Relaxed point defects in Al2Te3 (P61)

Each is one defect in a periodic cell, named by the atoms that it adds and removes. Nearby atoms may have rearranged, and its site needn't be the most stable one. Unless it was free, the lattice is the bulk crystal's, which may come from another functional.

Sb in place of one Te atom (Al36SbTe53, charge -1), relaxed in r2SCAN+rVV10:
90
Lattice="10.9557 6.3253 0 0 12.6506 0 0 0 20.6815" pbc="T T T"
Te 2.461 4.298 0.065
Te 6.114 10.609 0.088
Te 9.825 16.896 0.133
Al 2.445 8.665 2.543
Al 2.422 12.633 2.476
Al 6.097 6.34 2.609
Al 9.802 8.666 2.555
Al 9.732 12.654 2.611
Al 6.118 14.973 2.573
Te 1.349 2.274 3.396
Te 1.344 6.354 3.355
Te 8.66 6.373 3.363
Te 4.972 8.62 3.381
Te 4.984 12.711 3.391
Te 8.642 14.955 3.391
Te 4.883 4.318 3.571
Te 1.278 10.639 3.637
Te 8.514 10.628 3.56
Al 1.196 2.083 6.033
Al 1.049 6.461 5.995
Al 8.353 6.466 5.999
Al 4.843 8.426 6.035
Al 4.692 12.801 6.006
Al 8.499 14.744 6.043
Te 2.445 4.323 6.808
Te 2.312 8.634 6.843
Te 9.62 8.636 6.839
Te 6.095 10.658 6.81
Te 5.97 14.966 6.848
Te 9.757 16.979 6.808
Te 6.021 6.389 7.02
Te 9.674 12.703 7.017
Te 2.376 12.722 7.063
Al 2.214 4.148 9.452
Al 2.439 8.408 9.5
Al 9.743 8.414 9.496
Al 5.866 10.475 9.451
Al 6.095 14.742 9.504
Al 9.524 16.799 9.452
Te 4.762 4.277 10.259
Te 0.98 6.335 10.296
Te 8.288 6.337 10.292
Te 1.115 10.599 10.257
Te 8.415 10.602 10.255
Te 4.64 12.666 10.302
Te 1.137 2.084 10.485
Te 4.795 8.404 10.477
Te 8.451 14.731 10.481
Al 4.832 3.985 12.905
Al 1.183 10.311 12.906
Al 8.487 10.304 12.902
Al 1.22 6.3 12.963
Al 8.525 6.302 12.96
Al 4.871 12.625 12.97
Te 5.962 6.271 13.708
Te 5.981 10.339 13.745
Te 2.306 12.598 13.701
Te 9.609 12.591 13.708
Te 9.628 16.669 13.747
Te 2.33 4.023 13.755
Te 2.43 8.329 13.907
Te 9.732 8.328 13.921
Te 6.081 14.659 13.914
Al 2.448 4.221 16.429
Al 6.248 6.192 16.365
Al 6.109 10.557 16.412
Al 2.566 12.524 16.365
Al 9.891 12.509 16.365
Al 9.768 16.878 16.415
Te 1.183 2.012 17.161
Te 4.989 4.025 17.199
Te 4.846 8.328 17.163
Te 1.332 10.336 17.18
Te 8.639 10.335 17.198
Te 8.495 14.65 17.158
Te 1.282 6.305 17.327
Te 4.94 12.636 17.291
Te 8.592 6.287 17.351
Al 5.041 8.497 19.829
Al 8.74 14.837 19.814
Al 1.518 2.073 19.854
Al 4.845 4.25 19.878
Al 8.504 10.516 19.881
Al 1.262 10.645 19.874
Te 6.334 6.323 20.629
Te 2.493 8.341 20.591
Te 9.867 8.356 20.606
Sb 2.859 12.601 20.564
Te 9.948 12.623 20.629
Te 6.194 14.713 20.608

Sb in place of one Te atom (Al36SbTe53, charge +1), relaxed in r2SCAN+rVV10:
90
Lattice="10.9557 6.3253 0 0 12.6506 0 0 0 20.6815" pbc="T T T"
Te 9.83 12.694 -0.001
Te 6.079 10.644 0.136
Te 9.793 16.941 0.167
Al 6.001 6.375 2.543
Al 6.03 14.981 2.512
Al 9.683 8.646 2.579
Al 2.42 8.696 2.586
Al 2.386 12.679 2.644
Al 9.629 12.7 2.663
Te 4.491 4.337 3.054
Te 1.236 2.289 3.413
Te 8.548 6.346 3.376
Te 1.243 6.417 3.354
Te 4.931 8.644 3.403
Te 4.954 12.695 3.368
Te 8.52 15.003 3.417
Te 8.454 10.64 3.593
Te 1.157 10.663 3.584
Al 1.033 6.466 6.02
Al 8.345 6.451 6.034
Al 4.695 12.766 6.025
Al 1.18 2.101 6.088
Al 4.834 8.396 6.066
Al 8.477 14.755 6.088
Te 2.453 4.332 6.797
Te 2.302 8.636 6.848
Te 6.102 10.625 6.828
Te 5.936 14.964 6.82
Te 9.766 16.971 6.819
Te 5.972 6.281 6.924
Te 9.597 8.637 6.862
Te 2.352 12.688 7.016
Te 9.649 12.689 7.01
Al 2.237 4.154 9.457
Al 2.463 8.406 9.509
Al 9.762 8.431 9.53
Al 5.898 10.483 9.486
Al 6.097 14.753 9.492
Al 9.545 16.792 9.471
Te 4.792 4.294 10.249
Te 0.993 6.336 10.315
Te 8.306 6.342 10.279
Te 1.141 10.587 10.283
Te 8.454 10.627 10.309
Te 4.64 12.673 10.283
Te 1.176 2.074 10.474
Te 4.827 8.389 10.469
Te 8.456 14.713 10.469
Al 4.91 3.966 12.887
Al 8.555 6.297 12.937
Al 1.204 10.267 12.923
Al 4.908 12.625 12.941
Al 1.297 6.282 12.967
Al 8.55 10.301 12.953
Te 2.397 3.984 13.733
Te 5.992 6.281 13.679
Te 6.027 10.347 13.743
Te 2.342 12.557 13.704
Te 9.638 16.639 13.719
Te 9.77 8.298 13.94
Te 9.757 12.532 13.892
Te 6.133 14.632 13.918
Te 2.446 8.299 14.007
Al 6.325 6.206 16.313
Al 2.648 12.43 16.338
Al 2.693 4.002 16.365
Al 6.154 10.576 16.391
Al 9.812 16.857 16.364
Al 10.038 12.394 16.565
Te 1.234 1.923 17.105
Te 4.905 8.335 17.136
Te 5.208 3.957 17.15
Te 1.366 10.286 17.209
Te 8.639 14.574 17.169
Te 8.676 10.269 17.262
Te 8.651 6.241 17.356
Te 4.963 12.601 17.368
Te 1.571 5.97 17.685
Al 1.358 2.253 19.756
Al 4.865 4.352 19.799
Al 5.077 8.549 19.79
Al 1.185 10.67 19.848
Al 8.677 14.905 19.805
Al 8.447 10.56 19.914
Sb 2.247 4.712 20.349
Te 6.12 14.748 20.538
Te 6.385 6.396 20.577
Te 9.786 8.373 20.622
Te 2.525 8.503 20.618
Te 2.643 12.759 20.657

Sb in place of one Te atom (Al36SbTe53, atomic moments summing to 0.4 μB), relaxed in r2SCAN+rVV10:
90
Lattice="10.9557 6.3253 0 0 12.6506 0 0 0 20.6815" pbc="T T T"
Sb 2.36 4.489 0.054
Te 6.123 10.613 0.115
Te 9.803 16.906 0.14
Al 9.733 8.655 2.534
Al 6.092 14.986 2.542
Al 6.063 6.35 2.576
Al 2.452 8.678 2.568
Al 2.414 12.669 2.603
Al 9.692 12.674 2.636
Te 1.296 2.306 3.365
Te 4.732 4.325 3.398
Te 1.303 6.398 3.373
Te 8.618 6.363 3.366
Te 4.966 8.63 3.395
Te 4.978 12.698 3.359
Te 8.594 14.969 3.409
Te 8.502 10.63 3.581
Te 1.202 10.652 3.579
Al 1.186 2.116 6.035
Al 1.035 6.477 6.019
Al 8.353 6.462 6.014
Al 4.69 12.786 6.006
Al 4.841 8.408 6.053
Al 8.484 14.749 6.07
Te 2.451 4.339 6.797
Te 2.311 8.643 6.848
Te 9.609 8.642 6.84
Te 6.091 10.646 6.813
Te 5.947 14.969 6.828
Te 9.758 16.974 6.815
Te 6.007 6.341 6.985
Te 2.35 12.717 7.006
Te 9.656 12.695 7.021
Al 2.231 4.147 9.45
Al 2.455 8.408 9.506
Al 9.756 8.418 9.506
Al 5.883 10.475 9.465
Al 6.095 14.745 9.495
Al 9.535 16.794 9.465
Te 4.779 4.283 10.256
Te 0.994 6.335 10.298
Te 8.299 6.338 10.29
Te 1.129 10.592 10.269
Te 8.434 10.61 10.271
Te 4.64 12.665 10.286
Te 1.162 2.074 10.469
Te 4.815 8.392 10.473
Te 8.454 14.716 10.467
Al 4.867 3.976 12.902
Al 1.2 10.289 12.915
Al 8.516 10.307 12.918
Al 1.255 6.29 12.959
Al 8.544 6.301 12.957
Al 4.893 12.626 12.952
Te 5.979 6.272 13.698
Te 6.001 10.341 13.74
Te 2.329 12.577 13.707
Te 9.642 16.658 13.738
Te 2.359 4.009 13.751
Te 9.668 12.579 13.756
Te 9.762 8.322 13.913
Te 6.106 14.647 13.918
Te 2.432 8.31 13.963
Al 6.271 6.18 16.347
Al 2.537 4.15 16.409
Al 6.13 10.554 16.401
Al 2.614 12.479 16.355
Al 9.965 12.475 16.414
Al 9.783 16.871 16.399
Te 1.214 1.959 17.138
Te 4.87 8.321 17.149
Te 5.063 3.99 17.193
Te 1.354 10.303 17.192
Te 8.659 10.315 17.203
Te 8.552 14.623 17.158
Te 8.615 6.28 17.337
Te 4.951 12.604 17.346
Te 1.352 6.152 17.496
Al 1.411 2.242 19.803
Al 5.097 8.508 19.803
Al 1.204 10.605 19.845
Al 8.7 14.846 19.807
Al 4.823 4.288 19.872
Al 8.492 10.547 19.865
Te 6.375 6.338 20.607
Te 9.797 8.343 20.585
Te 2.539 8.428 20.607
Te 2.657 12.686 20.63
Te 6.152 14.718 20.585
Te 9.909 12.655 20.66

Sb in place of one Te atom (Al36SbTe53, charge +2, atomic moments summing to 0.5 μB), relaxed in r2SCAN+rVV10:
90
Lattice="10.9557 6.3253 0 0 12.6506 0 0 0 20.6815" pbc="T T T"
Te 6.082 10.684 0.102
Te 9.85 16.991 0.123
Te 2.531 4.239 0.177
Al 6.053 6.411 2.627
Al 9.725 8.628 2.639
Al 2.445 8.679 2.56
Al 2.441 12.709 2.585
Al 9.703 12.684 2.611
Al 6.098 15.012 2.564
Te 1.3 2.302 3.423
Te 8.594 6.338 3.402
Te 1.313 6.398 3.36
Te 4.953 8.693 3.402
Te 4.997 12.711 3.353
Te 8.604 14.978 3.403
Te 4.767 4.364 3.506
Te 1.159 10.69 3.505
Te 8.515 10.662 3.635
Al 1.046 6.414 6.013
Al 8.329 6.415 6.047
Al 4.707 12.746 6.003
Al 1.168 2.036 6.073
Al 4.81 8.415 6.061
Al 8.469 14.729 6.067
Te 2.422 4.268 6.825
Te 2.274 8.605 6.835
Te 6.104 10.613 6.825
Te 5.932 14.944 6.826
Te 9.751 16.937 6.824
Te 5.924 6.27 6.911
Te 9.59 8.586 6.872
Te 2.345 12.597 6.958
Te 9.633 12.64 6.995
Al 2.231 4.124 9.478
Al 2.448 8.395 9.502
Al 9.758 8.379 9.531
Al 5.895 10.449 9.476
Al 6.086 14.727 9.502
Al 9.552 16.77 9.479
Te 4.788 4.27 10.274
Te 0.984 6.319 10.269
Te 8.284 6.299 10.286
Te 1.142 10.591 10.267
Te 8.444 10.569 10.287
Te 4.634 12.64 10.266
Te 4.834 8.326 10.406
Te 8.481 14.638 10.401
Te 1.166 2.042 10.484
Al 4.837 3.975 12.922
Al 1.224 6.3 12.931
Al 8.52 6.282 12.945
Al 1.207 10.295 12.913
Al 8.494 10.29 12.931
Al 4.878 12.621 12.927
Te 2.316 4.007 13.726
Te 5.967 6.273 13.721
Te 5.96 10.327 13.707
Te 2.322 12.602 13.688
Te 9.629 12.589 13.711
Te 9.637 16.653 13.73
Te 2.429 8.304 13.937
Te 6.11 14.635 13.906
Te 9.715 8.29 13.962
Al 2.629 12.543 16.328
Al 2.488 4.247 16.373
Al 6.276 6.226 16.365
Al 6.128 10.577 16.351
Al 9.936 12.524 16.358
Al 9.822 16.894 16.374
Te 1.232 2.02 17.118
Te 8.644 10.355 17.145
Te 5.017 4.043 17.192
Te 4.865 8.359 17.152
Te 1.395 10.35 17.172
Te 8.553 14.679 17.163
Te 4.985 12.65 17.334
Te 1.309 6.251 17.422
Te 8.642 6.288 17.408
Al 1.456 2.138 19.762
Al 4.896 4.3 19.833
Al 5.053 8.564 19.799
Al 1.275 10.599 19.826
Al 8.435 10.589 19.797
Al 8.755 14.867 19.806
Te 6.334 6.404 20.648
Te 2.511 8.372 20.597
Te 2.759 12.649 20.607
Te 9.942 12.649 20.64
Te 6.203 14.76 20.597
Sb 9.897 8.536 20.669
